Relaxed structures: Im-3m W(100) on I-43m Ca4Al6O13(100)

8 cells of W(100) on 1 of Ca4Al6O13(100), with [011] along [001]; the film is strained by −1.7% and −1.7% in the plane and +1.4% along its normal. The learned potential PET-MAD placed the film on the substrate, for up to three pairs of terminations. DFT then relaxed up to 6 Å on each side of the interface, with the rest of the substrate held and the rest of the film rigid, and the same atoms of each slab alone.

The interface (Al30Ca20O65W64), relaxed in r2SCAN+rVV10:
179
Lattice="8.7841 0 0 0 8.7841 0 0 0 48" pbc="T T F"
Ca 3.032 1.887 6.927
O 0.798 2.04 6.851
Al 0.293 3.564 7.421
O 4.991 1.2 7.947
O 1.289 4.854 7.853
Ca 7.353 1.173 8.05
O 7.483 3.464 8.009
O 5.714 5.687 8.509
O 3.197 3.094 8.674
Al 6.621 4.373 9.23
Al 2.229 4.425 9.256
Al 4.478 2.107 9.366
Al 4.611 6.43 9.523
O 8.444 0.33 9.698
O 3.149 5.717 10.024
O 5.654 3.172 10.107
O 7.582 5.138 10.487
O 3.624 1.178 10.588
O 1.282 3.696 10.552
O 5.221 7.58 10.61
Ca 1.317 1.418 10.697
Ca 7.533 7.421 10.716
Al 0.001 4.402 11.51
Al 4.389 8.777 11.601
Ca 5.776 3.036 12.369
Ca 2.992 5.713 12.374
O 8.02 3.184 12.511
O 0.766 5.644 12.488
O 5.582 0.815 12.573
O 3.183 7.943 12.556
O 1.229 1.229 12.958
O 7.555 7.555 12.958
Al 2.196 0 13.745
Al 6.588 0 13.745
Al 0 2.196 13.745
O 4.392 4.392 13.745
Al 0 6.588 13.745
O 7.555 1.229 14.532
O 1.229 7.555 14.532
O 3.163 0.787 14.975
O 0.787 3.163 14.975
O 7.997 5.621 14.975
O 5.621 7.997 14.975
Ca 3.043 3.043 15.095
Ca 5.742 5.742 15.095
Al 4.392 0 15.941
Al 0 4.392 15.941
Ca 7.434 1.349 16.788
Ca 1.349 7.434 16.788
O 5.179 1.229 16.908
O 7.555 3.605 16.908
O 1.229 5.179 16.908
O 3.605 7.555 16.908
O 3.163 3.163 17.351
O 5.621 5.621 17.351
O 0 0 18.137
Al 4.392 2.196 18.137
Al 2.196 4.392 18.137
Al 6.588 4.392 18.137
Al 4.392 6.588 18.137
O 5.621 3.163 18.925
O 3.163 5.621 18.925
O 3.605 1.229 19.367
O 1.229 3.605 19.367
O 7.555 5.179 19.367
O 5.179 7.555 19.367
Ca 1.349 1.349 19.487
Ca 7.434 7.434 19.487
Al 4.392 0 20.334
Al 0 4.392 20.334
Ca 5.742 3.043 21.18
Ca 3.043 5.742 21.18
O 5.621 0.787 21.3
O 7.997 3.163 21.3
O 0.787 5.621 21.3
O 3.163 7.997 21.3
O 1.229 1.229 21.743
O 7.555 7.555 21.743
Al 2.196 0 22.53
Al 6.588 0 22.53
Al 0 2.196 22.53
O 4.392 4.392 22.53
Al 0 6.588 22.53
O 7.555 1.229 23.317
O 1.229 7.555 23.317
O 7.987 5.632 23.746
O 3.172 0.733 23.812
Ca 3.022 2.996 23.822
O 0.736 3.128 23.825
O 5.595 7.983 23.766
Ca 5.751 5.744 23.983
Al 8.706 4.392 24.732
Al 4.448 0.024 24.816
Ca 1.581 7.265 25.433
Ca 7.523 1.428 25.578
O 7.295 3.747 25.581
O 5.278 1.27 25.734
O 1.182 5.082 25.74
O 3.31 3.234 26.023
O 3.7 7.713 25.982
O 5.766 6.019 26.347
O 0.106 8.567 26.288
Al 4.465 2.252 26.926
Al 2.231 4.304 26.895
Al 6.449 4.525 26.902
Al 4.461 6.838 27.335
Ca 7.577 7.355 27.535
Ca 1.336 0.971 27.745
O 3.268 5.478 27.711
O 5.509 3.367 27.823
O 1.251 3.336 27.991
O 7.74 4.973 28.014
O 3.546 1.328 28.074
O 7.904 1.696 28.057
Al 8.299 3.353 28.601
W 3.469 5.656 29.725
W 3.729 1.017 29.962
W 5.561 3.378 30.015
W 8.032 5.68 30.045
W 5.361 7.519 29.982
W 7.912 1.1 30.055
W 1.589 3.375 30.144
W 1.368 7.389 30.103
W 1.377 1.103 31.484
W 5.771 1.113 31.535
W 7.955 3.292 31.454
W 5.75 5.475 31.536
W 3.606 3.306 31.616
W 7.911 7.727 31.577
W 1.386 5.447 31.664
W 3.518 7.683 31.677
W 3.564 1.103 33.221
W 7.96 1.12 33.209
W 1.366 3.279 33.218
W 5.79 3.298 33.197
W 3.582 5.487 33.228
W 7.949 5.494 33.21
W 1.346 7.701 33.217
W 5.746 7.698 33.193
W 1.367 1.1 34.781
W 5.764 1.099 34.779
W 3.572 3.29 34.795
W 7.958 3.297 34.774
W 1.363 5.488 34.803
W 5.765 5.495 34.793
W 3.559 7.692 34.818
W 7.953 7.691 34.779
W 3.564 1.1 36.406
W 7.957 1.1 36.406
W 1.369 3.296 36.406
W 5.761 3.296 36.406
W 3.564 5.492 36.406
W 7.957 5.492 36.406
W 1.369 7.688 36.406
W 5.761 7.688 36.406
W 1.369 1.1 37.976
W 5.761 1.1 37.976
W 3.565 3.296 37.976
W 7.957 3.296 37.976
W 1.369 5.492 37.976
W 5.761 5.492 37.976
W 3.565 7.688 37.976
W 7.957 7.688 37.976
W 3.567 1.101 39.633
W 7.959 1.101 39.633
W 1.371 3.297 39.633
W 5.763 3.297 39.633
W 3.567 5.493 39.633
W 7.959 5.493 39.633
W 1.371 7.689 39.633
W 5.763 7.689 39.633
W 1.377 1.101 41.074
W 5.77 1.101 41.074
W 3.573 3.297 41.074
W 7.966 3.297 41.074
W 1.377 5.493 41.074
W 5.77 5.493 41.074
W 3.573 7.689 41.074
W 7.966 7.689 41.074

The strained slab of Im-3m W(100) alone (W64), relaxed in r2SCAN+rVV10:
64
Lattice="8.7841 0 0 0 8.7841 0 0 0 24" pbc="T T F"
W 3.368 1.081 6.489
W 7.76 1.081 6.489
W 1.675 3.277 6.489
W 6.067 3.277 6.489
W 3.368 5.473 6.489
W 7.76 5.473 6.489
W 1.675 7.668 6.489
W 6.067 7.668 6.489
W 1.394 1.081 8.015
W 5.786 1.081 8.015
W 3.649 3.277 8.016
W 8.041 3.277 8.016
W 1.394 5.473 8.016
W 5.786 5.473 8.016
W 3.649 7.669 8.016
W 8.041 7.669 8.016
W 3.609 1.081 9.635
W 8.001 1.081 9.635
W 1.434 3.277 9.635
W 5.826 3.277 9.635
W 3.609 5.473 9.635
W 8.001 5.473 9.635
W 1.434 7.669 9.635
W 5.826 7.669 9.635
W 1.423 1.081 11.216
W 5.815 1.081 11.216
W 3.62 3.277 11.216
W 8.012 3.277 11.216
W 1.422 5.473 11.216
W 5.815 5.473 11.216
W 3.62 7.669 11.216
W 8.012 7.669 11.216
W 3.619 1.081 12.831
W 8.011 1.081 12.831
W 1.423 3.277 12.831
W 5.815 3.277 12.831
W 3.619 5.473 12.831
W 8.011 5.473 12.831
W 1.423 7.669 12.831
W 5.815 7.669 12.831
W 1.424 1.081 14.401
W 5.816 1.081 14.401
W 3.62 3.277 14.401
W 8.012 3.277 14.401
W 1.424 5.473 14.401
W 5.816 5.473 14.401
W 3.62 7.669 14.401
W 8.012 7.669 14.401
W 3.622 1.082 16.058
W 8.014 1.082 16.058
W 1.426 3.278 16.058
W 5.818 3.278 16.058
W 3.622 5.474 16.058
W 8.014 5.474 16.058
W 1.426 7.67 16.058
W 5.818 7.67 16.058
W 1.432 1.082 17.499
W 5.824 1.082 17.499
W 3.628 3.278 17.499
W 8.02 3.278 17.499
W 1.432 5.474 17.499
W 5.824 5.474 17.499
W 3.628 7.67 17.499
W 8.02 7.67 17.499
